Relaxed structures: ZrCo2Ge3

Biaxial strain was applied to ZrCo2Ge3 in the (001) plane. Positive strain is tensile. Indices refer to the conventional cell of the ordered crystal (I4/mmm). The atoms and the rest of the lattice relaxed, so that the only stress is the imposed one.

ZrCo2Ge3 (I4/mmm), -1% biaxial strain in the (001) plane, relaxed in r2SCAN (VASP):
{"group": "I4/mmm", "cell": {"a": 3.876, "c": 23.887}, "sites": [["Co", "4d", 0, 0.5, 0.25], ["Co", "4e", 0, 0, 0.3994], ["Ge", "4e", 0, 0, 0.3052], ["Ge", "8g", 0, 0.5, 0.0526], ["Zr", "4e", 0, 0, 0.1562]]}

ZrCo2Ge3 (I4/mmm), -1% biaxial strain in the (001) plane, relaxed in PBEsol (VASP):
{"group": "I4/mmm", "cell": {"a": 3.852, "c": 23.879}, "sites": [["Co", "4d", 0, 0.5, 0.25], ["Co", "4e", 0, 0, 0.3988], ["Ge", "4e", 0, 0, 0.3051], ["Ge", "8g", 0, 0.5, 0.0524], ["Zr", "4e", 0, 0, 0.1553]]}

ZrCo2Ge3 (I4/mmm), -2% biaxial strain in the (001) plane, relaxed in r2SCAN (VASP):
{"group": "I4/mmm", "cell": {"a": 3.837, "c": 24.094}, "sites": [["Co", "4d", 0, 0.5, 0.25], ["Co", "4e", 0, 0, 0.3988], ["Ge", "4e", 0, 0, 0.3052], ["Ge", "8g", 0, 0.5, 0.052], ["Zr", "4e", 0, 0, 0.1546]]}

ZrCo2Ge3 (I4/mmm), -2% biaxial strain in the (001) plane, relaxed in PBEsol (VASP):
{"group": "I4/mmm", "cell": {"a": 3.813, "c": 24.093}, "sites": [["Co", "4d", 0, 0.5, 0.25], ["Co", "4e", 0, 0, 0.3983], ["Ge", "4e", 0, 0, 0.3052], ["Ge", "8g", 0, 0.5, 0.0518], ["Zr", "4e", 0, 0, 0.1542]]}

ZrCo2Ge3 (I4/mmm), -3% biaxial strain in the (001) plane, relaxed in r2SCAN (VASP):
{"group": "I4/mmm", "cell": {"a": 3.798, "c": 24.311}, "sites": [["Co", "4d", 0, 0.5, 0.25], ["Co", "4e", 0, 0, 0.3982], ["Ge", "4e", 0, 0, 0.3052], ["Ge", "8g", 0, 0.5, 0.0514], ["Zr", "4e", 0, 0, 0.1532]]}

ZrCo2Ge3 (I4/mmm), -3% biaxial strain in the (001) plane, relaxed in PBEsol (VASP):
{"group": "I4/mmm", "cell": {"a": 3.774, "c": 24.306}, "sites": [["Co", "4d", 0, 0.5, 0.25], ["Co", "4e", 0, 0, 0.3978], ["Ge", "4e", 0, 0, 0.3054], ["Ge", "8g", 0, 0.5, 0.0513], ["Zr", "4e", 0, 0, 0.1535]]}

ZrCo2Ge3 (I4/mmm), -3% biaxial strain in the (001) plane, other dimensions held, relaxed in r2SCAN (VASP):
{"group": "I4/mmm", "cell": {"a": 3.798, "c": 23.709}, "sites": [["Co", "4d", 0, 0.5, 0.25], ["Co", "4e", 0, 0, 0.3986], ["Ge", "4e", 0, 0, 0.3051], ["Ge", "8g", 0, 0.5, 0.0517], ["Zr", "4e", 0, 0, 0.1535]]}

ZrCo2Ge3 (I4/mmm), -3% biaxial strain in the (001) plane, other dimensions held, relaxed in PBEsol (VASP):
{"group": "I4/mmm", "cell": {"a": 3.774, "c": 23.689}, "sites": [["Co", "4d", 0, 0.5, 0.25], ["Co", "4e", 0, 0, 0.3982], ["Ge", "4e", 0, 0, 0.3052], ["Ge", "8g", 0, 0.5, 0.0516], ["Zr", "4e", 0, 0, 0.1534]]}
